Relaxed surfaces of In2SnCaN4 (Pmn21)

Miller indices refer to the conventional cell with roughly a = 7.2 Å, b = 6.2 Å, c = 5.7 Å. A slab's termination, or an adsorbate's site, needn't be the most stable one. Unless it was free, the lattice is the bulk crystal's, which may come from another functional.

A (110) slab (6 Ca, 12 In, 24 N and 6 Sn atoms), relaxed in r2SCAN+rVV10:
48
Lattice="5.6776 0 0 0 9.5469 0 0 0 28.3339" pbc="T T F"
Ca 2.905 2.107 7.332
N 0.623 2.161 7.562
N 3.529 0.074 8.01
In 5.582 0.296 8.17
N 0.69 5.399 8.773
Sn 0.044 3.466 9.03
In 2.745 5.387 9.02
N 3.63 3.487 9.116
Sn 2.84 8.846 9.735
N 0.777 8.741 9.752
In 0.01 6.802 10.232
N 3.536 6.938 10.17
N 0.698 2.823 10.901
In 2.855 2.624 10.992
N 3.356 0.538 11.354
Ca 0.078 0.646 11.487
Ca 2.917 6.124 12.293
N 0.508 6.163 12.302
In 0.023 4.039 12.528
N 3.535 3.899 12.61
In 2.866 9.451 13.374
N 0.718 9.326 13.532
Sn 0.015 7.435 13.888
N 3.629 7.531 13.992
N 0.79 3.145 14.342
Sn 2.854 3.242 14.446
N 3.557 1.35 14.802
In 0.027 1.225 14.96
N 0.696 6.777 15.724
In 2.862 6.637 15.806
N 3.347 4.514 16.032
Ca 0.078 4.552 16.041
Ca 2.917 0.483 16.847
N 0.517 0.592 16.98
In 0.016 8.052 17.342
N 3.537 7.853 17.432
In 2.848 3.874 18.102
N 0.697 3.738 18.164
Sn 0.001 1.83 18.599
N 3.616 1.936 18.581
N 0.791 7.19 19.217
In 5.584 5.289 19.314
Sn 2.883 7.21 19.304
N 3.529 5.277 19.561
In 2.743 0.833 20.164
N 0.69 1.055 20.324
N 3.462 8.515 20.772
Ca 0.066 8.57 21.002

A (010) slab (4 Ca, 8 In, 16 N and 4 Sn atoms), relaxed in r2SCAN+rVV10:
32
Lattice="5.6776 0 0 0 7.3193 0 0 0 25.4446" pbc="T T F"
Ca 0.042 0 7.427
N 3.442 0 7.478
N 3.613 3.66 7.979
Sn 5.591 3.66 8.099
In 2.902 1.702 8.567
N 0.712 1.895 8.649
N 0.712 5.424 8.649
In 2.902 5.618 8.567
N 3.525 1.663 10.683
In 5.667 1.786 10.736
In 5.667 5.533 10.736
N 3.525 5.656 10.683
N 0.782 0 11.582
Ca 2.892 3.66 11.621
Sn 2.851 0 11.66
N 0.5 3.66 11.749
N 3.339 0 13.696
Ca 0.053 0 13.824
Sn 0.012 3.66 13.785
N 3.621 3.66 13.863
In 2.829 1.874 14.708
In 2.829 5.446 14.708
N 0.687 1.997 14.762
N 0.687 5.323 14.762
N 3.551 1.765 16.795
N 3.551 5.555 16.795
In 0.063 1.958 16.877
In 0.063 5.361 16.877
Sn 2.752 0 17.346
N 0.774 0 17.466
N 0.603 3.66 17.967
Ca 2.88 3.66 18.018

A (230) slab (12 Ca, 24 In, 48 N and 12 Sn atoms), relaxed in r2SCAN+rVV10:
96
Lattice="5.6776 0 0 0 25.1482 0 0 0 25.752" pbc="T T F"
Ca 2.899 9.105 7.219
N 3.517 6.962 7.492
N 0.622 9.111 7.472
N 0.684 2.516 7.576
In 5.567 7.176 7.702
N 3.612 0.56 7.795
In 2.754 2.466 7.764
Sn 5.595 0.7 7.957
N 0.764 5.746 9.021
Sn 2.832 5.865 9.035
N 3.514 3.882 9.102
Sn 0.047 10.167 9.141
In 5.667 3.786 9.231
N 3.63 10.178 9.194
N 0.699 12.116 9.237
Ca 0.078 22.244 9.302
N 3.431 22.32 9.347
N 0.699 24.583 9.315
Ca 2.955 18.786 9.39
In 2.9 24.346 9.392
In 2.758 12.075 9.472
N 3.555 16.615 9.55
N 0.622 18.756 9.582
In 5.62 16.763 9.666
N 3.343 6.804 10.837
N 0.701 9.179 10.848
In 2.856 8.955 10.868
In 0.031 13.247 10.932
N 3.553 13.4 10.878
N 0.803 15.258 10.894
Ca 2.901 2.631 11.049
Ca 0.068 6.934 11.001
Sn 2.871 15.369 10.978
N 0.477 2.647 11.072
N 3.505 0.388 11.162
In 5.667 0.491 11.153
In 2.89 21.582 11.267
Sn 0.042 19.511 11.416
N 0.712 21.463 11.384
N 3.641 19.566 11.506
In 2.849 5.775 12.699
N 3.546 9.895 12.681
In 0.047 10.079 12.703
Sn 0.006 3.692 12.843
N 0.699 5.604 12.754
N 0.506 12.231 12.843
Ca 2.943 12.171 12.801
N 0.778 24.589 12.822
N 3.617 3.755 12.93
N 3.344 16.113 12.909
Sn 2.845 24.651 12.909
Ca 0.104 16.173 12.951
In 2.886 18.265 13.049
N 3.537 22.74 12.998
N 0.708 18.449 13.071
In 0.01 22.569 13.053
N 0.802 8.777 14.246
Sn 2.881 8.833 14.336
N 3.551 6.881 14.368
In 0.051 6.761 14.485
In 2.828 2.704 14.599
N 0.666 2.807 14.59
N 3.316 0.548 14.68
Ca 0.062 0.564 14.703
Sn 0.032 12.975 14.774
In 2.869 15.097 14.82
Ca 2.906 21.409 14.751
N 3.641 13.086 14.858
N 0.714 14.944 14.874
N 3.54 19.165 14.904
In 0.017 19.389 14.884
N 0.504 21.539 14.915
In 2.781 11.58 16.086
N 3.461 9.587 16.17
N 0.716 11.728 16.202
In 5.597 16.268 16.28
N 3.538 3.761 16.437
In 0.061 3.997 16.36
N 0.593 6.024 16.405
Ca 0.116 9.558 16.362
Ca 2.916 6.1 16.45
N 3.538 16.227 16.515
In 2.829 24.557 16.521
N 0.792 18.166 16.558
Sn 2.886 18.177 16.611
Sn 5.671 22.478 16.717
N 3.603 22.597 16.731
N 0.675 24.462 16.65
Sn 2.756 2.496 17.795
In 5.593 0.729 17.988
N 0.773 2.635 17.957
In 2.728 21.168 18.05
N 3.523 0.679 18.176
N 3.461 19.233 18.281
N 0.678 21.382 18.26
Ca 0.061 19.239 18.533

A (120) slab (8 Ca, 16 In, 32 N and 8 Sn atoms), relaxed in r2SCAN+rVV10:
64
Lattice="5.6776 0 0 0 15.8701 0 0 0 25.7074" pbc="T T F"
N 3.615 1.407 7.661
N 0.688 3.379 7.715
Sn 5.595 1.531 7.847
In 2.757 3.298 7.896
N 3.53 7.781 8.272
Ca 2.933 9.968 8.295
In 5.587 7.955 8.462
N 0.62 9.925 8.5
Ca 0.067 13.69 8.67
N 3.436 13.736 8.723
N 0.704 0.104 9.028
In 2.901 15.726 9.071
N 3.524 4.495 9.422
In 5.676 4.391 9.538
N 0.778 6.361 9.588
Sn 2.848 6.467 9.637
Sn 0.038 10.607 10.363
N 3.635 10.638 10.433
In 2.888 12.675 10.479
N 0.705 12.547 10.57
N 3.51 0.766 10.998
In 5.672 0.872 10.999
N 0.483 3.018 11.218
Ca 2.91 3.004 11.193
N 3.35 7.083 11.573
Ca 0.073 7.186 11.731
In 2.875 9.218 11.863
N 0.719 9.413 11.899
In 0.014 13.396 12.404
N 3.539 13.567 12.365
N 0.783 15.43 12.473
Sn 2.851 15.473 12.574
Sn 0.012 3.773 13.133
N 3.621 3.816 13.234
N 0.7 5.679 13.343
In 2.853 5.85 13.303
N 3.558 9.832 13.808
In 0.036 10.028 13.845
Ca 2.912 12.06 13.976
N 0.511 12.163 14.134
Ca 0.071 0.372 14.514
N 3.322 0.358 14.489
In 2.834 2.504 14.708
N 0.671 2.61 14.709
N 3.544 6.699 15.137
In 0.05 6.571 15.228
N 0.796 8.608 15.274
Sn 2.876 8.639 15.344
Sn 0.01 12.778 16.07
N 3.617 12.885 16.119
In 2.837 14.854 16.169
N 0.685 14.751 16.285
In 0.062 3.52 16.637
N 3.543 3.271 16.679
N 0.597 5.51 16.984
Ca 2.905 5.556 17.037
N 3.459 9.321 17.207
In 2.748 11.291 17.245
Ca 0.094 9.278 17.412
N 0.691 11.465 17.436
In 5.596 0.078 17.811
Sn 2.757 1.845 17.86
N 0.776 1.969 18.046
N 3.527 15.867 17.992
